Relaxed structures: P63/mmc MoSe2(0001) on P21/m PbTi3O7(001)

8 cells of MoSe2(0001) on 3 of PbTi3O7(001), with [11-20] along [100]; the film is strained by −0.4% and −0.5% in the plane and +0.7% along its normal. The learned potential PET-MAD placed the film on the substrate, for up to three pairs of terminations. DFT then relaxed up to 6 Å on each side of the interface, with the rest of the substrate held and the rest of the film rigid, and the same atoms of each slab alone.

The interface (32 Mo, 84 O, 12 Pb, 64 Se and 36 Ti atoms), relaxed in r2SCAN+rVV10:
228
Lattice="0 6.5848 0 -11.4238 0 0 0 0 60.48" pbc="T T F"
O -8.57 1.172 7.245
O -4.762 1.172 7.245
O -0.954 1.172 7.245
Pb -10.476 2.668 7.498
Pb -6.668 2.668 7.498
Pb -2.86 2.668 7.498
O -8.57 4.562 8.404
O -4.762 4.562 8.404
O -0.954 4.562 8.404
Ti -8.573 6.394 8.451
Ti -4.765 6.394 8.451
Ti -0.957 6.394 8.451
O -10.476 6.572 8.742
O -6.668 6.572 8.742
O -2.86 6.572 8.742
O -10.475 2.515 9.809
O -6.667 2.515 9.809
O -2.86 2.515 9.809
O -8.571 0.556 10.268
O -4.763 0.556 10.268
O -0.955 0.556 10.268
Ti -10.475 0.778 10.534
Ti -6.667 0.778 10.534
Ti -2.859 0.778 10.534
Pb -8.57 3.824 10.655
Pb -4.763 3.824 10.655
Pb -0.954 3.824 10.655
O -10.475 5.472 11.257
O -6.667 5.472 11.257
O -2.86 5.472 11.257
O -10.475 1.133 12.429
O -6.667 1.133 12.429
O -2.859 1.133 12.429
Ti -10.472 5.727 13.05
Ti -6.664 5.727 13.05
Ti -2.856 5.727 13.05
O -10.472 3.81 13.338
O -6.664 3.81 13.338
O -2.856 3.81 13.338
O -8.568 5.806 13.454
O -4.76 5.806 13.454
O -0.952 5.806 13.454
Ti -10.472 2.176 14.018
Ti -6.664 2.176 14.018
Ti -2.856 2.176 14.018
O -8.568 1.917 14.48
O -4.76 1.917 14.48
O -0.952 1.917 14.48
O -10.472 0.093 14.928
O -6.664 0.093 14.928
O -2.856 0.093 14.928
Ti -8.568 6.419 15.39
Ti -4.76 6.419 15.39
Ti -0.952 6.419 15.39
O -10.472 2.789 15.954
O -6.664 2.789 15.954
O -2.856 2.789 15.954
O -8.568 4.785 16.07
O -4.76 4.785 16.07
O -0.952 4.785 16.07
Ti -8.568 2.868 16.358
Ti -4.76 2.868 16.358
Ti -0.952 2.868 16.358
O -8.568 0.895 16.982
O -4.76 0.895 16.982
O -0.952 0.895 16.982
O -8.568 3.151 18.156
O -4.76 3.151 18.156
O -0.952 3.151 18.156
Pb -10.472 4.875 18.407
Pb -6.664 4.875 18.407
Pb -2.856 4.875 18.407
Ti -8.568 1.275 18.938
Ti -4.76 1.275 18.938
Ti -0.952 1.275 18.938
O -10.472 1.482 19.225
O -6.664 1.482 19.225
O -2.856 1.482 19.225
O -8.568 6.071 19.426
O -4.76 6.071 19.426
O -0.952 6.071 19.426
O -10.472 4.048 20.595
O -6.664 4.048 20.595
O -2.856 4.048 20.595
O -8.568 2.053 20.796
O -4.76 2.053 20.796
O -0.952 2.053 20.796
Ti -10.472 2.26 21.083
Ti -6.664 2.26 21.083
Ti -2.856 2.26 21.083
Pb -8.568 5.244 21.614
Pb -4.76 5.244 21.614
Pb -0.952 5.244 21.614
O -10.472 0.384 21.865
O -6.664 0.384 21.865
O -2.856 0.384 21.865
O -10.458 2.61 23.037
O -6.67 2.61 23.044
O -2.867 2.606 23.029
Ti -10.464 0.658 23.686
Ti -6.665 0.661 23.688
Ti -2.862 0.656 23.682
O -2.872 5.313 23.84
O -10.448 5.315 23.864
O -6.676 5.314 23.869
O -8.566 0.691 24.15
O -4.766 0.681 24.146
O -0.952 0.681 24.129
Ti -2.869 3.712 24.543
Ti -10.455 3.71 24.557
Ti -6.673 3.713 24.569
O -0.95 3.59 24.948
O -8.566 3.557 25.015
O -4.77 3.568 24.986
O -2.86 1.562 25.542
O -6.661 1.549 25.576
O -10.475 1.557 25.561
Ti -8.566 1.211 26.143
Ti -4.756 1.214 26.138
Ti -0.96 1.213 26.107
O -2.86 4.334 26.431
O -10.473 4.312 26.472
O -6.664 4.317 26.487
Ti -0.959 4.271 26.717
Ti -8.572 4.255 26.803
Ti -4.756 4.263 26.764
O -8.57 6.234 26.942
O -4.745 6.237 26.937
O -0.968 6.231 26.897
O -4.728 2.581 27.436
O -0.998 2.584 27.384
O -8.561 2.563 27.455
Se -3.319 1.11 30.125
Se -6.202 2.752 30.145
Se -9.045 4.409 30.149
Se -3.331 4.401 30.127
Se -6.191 6.049 30.13
Se -9.053 1.101 30.157
Se -0.451 2.753 30.19
Se -0.468 6.045 30.154
Mo -7.144 1.105 31.804
Mo -1.429 1.106 31.812
Mo -9.982 2.752 31.825
Mo -4.286 2.75 31.786
Mo -7.135 4.404 31.804
Mo -1.426 4.402 31.814
Mo -9.995 6.049 31.821
Mo -4.282 6.052 31.787
Se -9.034 1.105 33.483
Se -3.339 1.11 33.457
Se -6.182 2.753 33.459
Se -0.475 2.754 33.479
Se -9.03 4.404 33.475
Se -3.342 4.4 33.451
Se -6.178 6.048 33.459
Se -0.481 6.046 33.478
Se -7.137 1.11 36.707
Se -1.425 1.11 36.707
Se -9.993 2.756 36.707
Se -4.281 2.756 36.707
Se -7.137 4.403 36.707
Se -1.425 4.403 36.707
Se -9.993 6.049 36.707
Se -4.281 6.049 36.707
Mo -9.042 1.11 38.371
Mo -3.33 1.11 38.371
Mo -6.186 2.756 38.371
Mo -0.474 2.756 38.371
Mo -9.042 4.402 38.371
Mo -3.33 4.402 38.371
Mo -6.186 6.049 38.371
Mo -0.474 6.049 38.371
Se -7.138 1.111 40.036
Se -1.426 1.111 40.036
Se -9.994 2.757 40.036
Se -4.282 2.757 40.036
Se -7.138 4.403 40.036
Se -1.426 4.403 40.036
Se -9.994 6.049 40.036
Se -4.282 6.049 40.036
Se -9.032 1.12 43.31
Se -3.32 1.12 43.31
Se -6.176 2.767 43.31
Se -0.464 2.767 43.31
Se -9.032 4.413 43.31
Se -3.32 4.413 43.31
Se -6.176 6.059 43.31
Se -0.464 6.059 43.31
Mo -7.128 1.12 44.973
Mo -1.416 1.12 44.973
Mo -9.984 2.766 44.973
Mo -4.272 2.766 44.973
Mo -7.128 4.412 44.973
Mo -1.416 4.412 44.973
Mo -9.984 6.058 44.973
Mo -4.272 6.058 44.973
Se -9.031 1.119 46.638
Se -3.319 1.119 46.638
Se -6.175 2.765 46.638
Se -0.463 2.765 46.638
Se -9.031 4.411 46.638
Se -3.319 4.411 46.638
Se -6.175 6.058 46.638
Se -0.463 6.058 46.638
Se -7.126 1.117 49.926
Se -1.414 1.117 49.926
Se -9.982 2.763 49.926
Se -4.27 2.763 49.926
Se -7.126 4.41 49.926
Se -1.414 4.41 49.926
Se -9.982 6.056 49.926
Se -4.27 6.056 49.926
Mo -9.03 1.118 51.58
Mo -3.318 1.118 51.58
Mo -6.174 2.764 51.58
Mo -0.463 2.764 51.58
Mo -9.03 4.41 51.58
Mo -3.318 4.41 51.58
Mo -6.174 6.056 51.58
Mo -0.463 6.056 51.58
Se -7.125 1.119 53.24
Se -1.414 1.119 53.24
Se -9.982 2.765 53.24
Se -4.269 2.765 53.24
Se -7.125 4.411 53.24
Se -1.414 4.411 53.24
Se -9.982 6.057 53.24
Se -4.269 6.057 53.24

The strained slab of P63/mmc MoSe2(0001) alone (32 Mo and 64 Se atoms), relaxed in r2SCAN+rVV10:
96
Lattice="0 6.5848 0 -11.4238 0 0 0 0 38.4" pbc="T T F"
Se -9.036 1.124 7.648
Se -3.324 1.124 7.648
Se -6.18 2.77 7.648
Se -0.468 2.77 7.648
Se -9.036 4.416 7.648
Se -3.324 4.416 7.648
Se -6.18 6.062 7.648
Se -0.468 6.062 7.648
Mo -7.133 1.124 9.308
Mo -1.421 1.124 9.308
Mo -9.988 2.77 9.308
Mo -4.277 2.77 9.308
Mo -7.133 4.416 9.308
Mo -1.421 4.416 9.308
Mo -9.988 6.062 9.308
Mo -4.277 6.062 9.308
Se -9.036 1.123 10.97
Se -3.324 1.123 10.97
Se -6.18 2.77 10.97
Se -0.468 2.77 10.97
Se -9.036 4.416 10.97
Se -3.324 4.416 10.97
Se -6.18 6.062 10.97
Se -0.468 6.062 10.97
Se -7.135 1.117 14.23
Se -1.423 1.117 14.23
Se -9.991 2.764 14.23
Se -4.279 2.764 14.23
Se -7.135 4.41 14.23
Se -1.423 4.41 14.23
Se -9.991 6.056 14.23
Se -4.279 6.056 14.23
Mo -9.04 1.117 15.895
Mo -3.328 1.117 15.895
Mo -6.184 2.763 15.895
Mo -0.472 2.763 15.895
Mo -9.04 4.41 15.895
Mo -3.328 4.41 15.895
Mo -6.184 6.056 15.895
Mo -0.472 6.056 15.895
Se -7.136 1.118 17.559
Se -1.424 1.118 17.559
Se -9.992 2.764 17.559
Se -4.28 2.764 17.559
Se -7.136 4.41 17.559
Se -1.424 4.41 17.559
Se -9.992 6.056 17.559
Se -4.28 6.056 17.559
Se -9.03 1.128 20.833
Se -3.318 1.128 20.833
Se -6.174 2.774 20.833
Se -0.463 2.774 20.833
Se -9.03 4.42 20.833
Se -3.318 4.42 20.833
Se -6.174 6.066 20.833
Se -0.463 6.066 20.833
Mo -7.126 1.127 22.497
Mo -1.414 1.127 22.497
Mo -9.982 2.773 22.497
Mo -4.27 2.773 22.497
Mo -7.126 4.419 22.497
Mo -1.414 4.419 22.497
Mo -9.982 6.065 22.497
Mo -4.27 6.065 22.497
Se -9.029 1.126 24.161
Se -3.317 1.126 24.161
Se -6.173 2.772 24.161
Se -0.461 2.772 24.161
Se -9.029 4.418 24.161
Se -3.317 4.418 24.161
Se -6.173 6.065 24.161
Se -0.461 6.065 24.161
Se -7.124 1.125 27.45
Se -1.413 1.125 27.45
Se -9.98 2.771 27.45
Se -4.268 2.771 27.45
Se -7.124 4.417 27.45
Se -1.413 4.417 27.45
Se -9.98 6.063 27.45
Se -4.268 6.063 27.45
Mo -9.028 1.125 29.104
Mo -3.317 1.125 29.104
Mo -6.173 2.771 29.104
Mo -0.461 2.771 29.104
Mo -9.028 4.417 29.104
Mo -3.317 4.417 29.104
Mo -6.173 6.064 29.104
Mo -0.461 6.064 29.104
Se -7.124 1.126 30.763
Se -1.412 1.126 30.763
Se -9.98 2.772 30.763
Se -4.268 2.772 30.763
Se -7.124 4.418 30.763
Se -1.412 4.418 30.763
Se -9.98 6.065 30.763
Se -4.268 6.065 30.763

The interface (32 Mo, 84 O, 12 Pb, 64 Se and 36 Ti atoms), relaxed in r2SCAN+rVV10:
228
Lattice="0 6.5848 0 -11.4238 0 0 0 0 60.48" pbc="T T F"
O -10.469 0.889 7.117
O -6.661 0.889 7.117
O -2.853 0.889 7.117
O -10.469 3.872 7.596
O -6.661 3.872 7.596
O -2.853 3.872 7.596
Ti -10.468 5.826 7.844
Ti -6.66 5.826 7.844
Ti -2.852 5.826 7.844
O -8.566 5.766 8.137
O -4.758 5.766 8.137
O -0.95 5.766 8.137
Ti -10.468 2.302 8.394
Ti -6.66 2.302 8.394
Ti -2.852 2.302 8.394
O -8.566 1.983 8.976
O -4.758 1.983 8.976
O -0.95 1.983 8.976
O -10.469 6.561 9.603
O -6.661 6.561 9.603
O -2.853 6.561 9.603
Ti -8.565 6.417 10.013
Ti -4.757 6.417 10.013
Ti -0.949 6.417 10.013
O -10.47 2.863 10.394
O -6.662 2.863 10.394
O -2.854 2.863 10.394
O -8.564 4.82 10.726
O -4.756 4.82 10.726
O -0.948 4.82 10.726
Ti -8.57 2.895 10.86
Ti -4.762 2.895 10.86
Ti -0.954 2.895 10.86
O -8.569 0.94 11.523
O -4.761 0.94 11.523
O -0.953 0.94 11.523
O -8.568 3.151 12.683
O -4.76 3.151 12.683
O -0.952 3.151 12.683
Pb -10.472 4.875 12.934
Pb -6.664 4.875 12.934
Pb -2.856 4.875 12.934
Ti -8.568 1.275 13.465
Ti -4.76 1.275 13.465
Ti -0.952 1.275 13.465
O -10.472 1.482 13.752
O -6.664 1.482 13.752
O -2.856 1.482 13.752
O -8.568 6.071 13.953
O -4.76 6.071 13.953
O -0.952 6.071 13.953
O -10.472 4.048 15.122
O -6.664 4.048 15.122
O -2.856 4.048 15.122
O -8.568 2.053 15.323
O -4.76 2.053 15.323
O -0.952 2.053 15.323
Ti -10.472 2.26 15.61
Ti -6.664 2.26 15.61
Ti -2.856 2.26 15.61
Pb -8.568 5.244 16.141
Pb -4.76 5.244 16.141
Pb -0.952 5.244 16.141
O -10.472 0.384 16.392
O -6.664 0.384 16.392
O -2.856 0.384 16.392
O -10.472 2.64 17.566
O -6.664 2.64 17.566
O -2.856 2.64 17.566
Ti -10.472 0.667 18.19
Ti -6.664 0.667 18.19
Ti -2.856 0.667 18.19
O -10.472 5.335 18.478
O -6.664 5.335 18.478
O -2.856 5.335 18.478
O -8.568 0.746 18.594
O -4.76 0.746 18.594
O -0.952 0.746 18.594
Ti -10.472 3.701 19.158
Ti -6.664 3.701 19.158
Ti -2.856 3.701 19.158
O -8.568 3.442 19.619
O -4.76 3.442 19.619
O -0.952 3.442 19.619
O -10.472 1.618 20.068
O -6.664 1.618 20.068
O -2.856 1.618 20.068
Ti -8.568 1.359 20.529
Ti -4.76 1.359 20.529
Ti -0.952 1.359 20.529
O -10.472 4.314 21.094
O -6.664 4.314 21.094
O -2.856 4.314 21.094
O -8.568 6.31 21.21
O -4.76 6.31 21.21
O -0.952 6.31 21.21
Ti -8.568 4.393 21.498
Ti -4.76 4.393 21.498
Ti -0.952 4.393 21.498
O -8.563 2.413 22.118
O -4.758 2.403 22.125
O -0.95 2.401 22.124
O -4.751 4.649 23.295
O -0.95 4.641 23.302
O -8.589 4.658 23.296
Pb -2.875 6.261 23.848
Pb -10.469 6.298 23.859
Pb -6.684 6.304 23.872
Ti -0.939 2.747 24.031
Ti -8.572 2.776 24.016
Ti -4.76 2.765 24.021
O -10.474 2.94 24.317
O -6.659 2.997 24.291
O -2.854 2.967 24.3
O -8.559 1.032 24.702
O -4.771 1.022 24.726
O -0.981 0.989 24.706
O -0.952 3.53 25.826
O -8.561 3.591 25.794
O -4.749 3.594 25.808
Ti -2.848 3.648 26.117
Ti -10.479 3.742 26.134
Ti -6.656 3.753 26.093
O -10.538 5.602 26.14
O -6.639 5.594 26.139
O -2.787 5.557 26.189
Pb -1.071 0.493 26.958
Pb -4.83 0.738 27.027
Pb -8.615 0.977 27.049
O -2.892 2.229 27.22
O -6.662 2.38 27.292
O -10.383 2.528 27.423
Se -5.778 1.605 30.29
Se -0.07 1.603 30.274
Se -8.631 3.246 30.262
Se -2.926 3.258 30.27
Se -5.779 4.891 30.259
Se -0.07 4.892 30.258
Se -8.635 6.527 30.294
Se -2.923 6.542 30.272
Mo -9.588 1.606 31.93
Mo -3.871 1.61 31.934
Mo -6.734 3.252 31.934
Mo -1.024 3.25 31.929
Mo -9.594 4.88 31.933
Mo -3.881 4.894 31.935
Mo -6.724 6.535 31.938
Mo -1.016 6.54 31.933
Se -5.777 1.604 33.596
Se -0.067 1.604 33.593
Se -8.637 3.244 33.597
Se -2.922 3.253 33.598
Se -5.779 4.893 33.6
Se -0.07 4.892 33.594
Se -8.639 6.536 33.59
Se -2.922 6.543 33.591
Se -9.591 1.602 36.832
Se -3.879 1.602 36.832
Se -6.735 3.248 36.832
Se -1.023 3.248 36.832
Se -9.591 4.894 36.832
Se -3.879 4.894 36.832
Se -6.735 6.54 36.832
Se -1.023 6.54 36.832
Mo -5.783 1.602 38.496
Mo -0.071 1.602 38.496
Mo -8.639 3.248 38.496
Mo -2.927 3.248 38.496
Mo -5.783 4.894 38.496
Mo -0.071 4.894 38.496
Mo -8.639 6.54 38.496
Mo -2.927 6.54 38.496
Se -9.592 1.602 40.161
Se -3.88 1.602 40.161
Se -6.736 3.248 40.161
Se -1.024 3.248 40.161
Se -9.592 4.895 40.161
Se -3.88 4.895 40.161
Se -6.736 6.541 40.161
Se -1.024 6.541 40.161
Se -5.774 1.612 43.435
Se -0.062 1.612 43.435
Se -8.63 3.258 43.435
Se -2.918 3.258 43.435
Se -5.774 4.904 43.435
Se -0.062 4.904 43.435
Se -8.63 6.551 43.435
Se -2.918 6.551 43.435
Mo -9.581 1.611 45.098
Mo -3.869 1.611 45.098
Mo -6.725 3.257 45.098
Mo -1.014 3.257 45.098
Mo -9.581 4.904 45.098
Mo -3.869 4.904 45.098
Mo -6.725 6.55 45.098
Mo -1.014 6.55 45.098
Se -5.772 1.611 46.763
Se -0.06 1.611 46.763
Se -8.628 3.257 46.763
Se -2.916 3.257 46.763
Se -5.772 4.903 46.763
Se -0.06 4.903 46.763
Se -8.628 6.549 46.763
Se -2.916 6.549 46.763
Se -9.58 1.609 50.051
Se -3.868 1.609 50.051
Se -6.724 3.255 50.051
Se -1.012 3.255 50.051
Se -9.58 4.901 50.051
Se -3.868 4.901 50.051
Se -6.724 6.547 50.051
Se -1.012 6.547 50.051
Mo -5.772 1.609 51.705
Mo -0.06 1.609 51.705
Mo -8.628 3.256 51.705
Mo -2.916 3.256 51.705
Mo -5.772 4.902 51.705
Mo -0.06 4.902 51.705
Mo -8.628 6.548 51.705
Mo -2.916 6.548 51.705
Se -9.579 1.61 53.365
Se -3.867 1.61 53.365
Se -6.723 3.256 53.365
Se -1.011 3.256 53.365
Se -9.579 4.903 53.365
Se -3.867 4.903 53.365
Se -6.723 6.549 53.365
Se -1.011 6.549 53.365
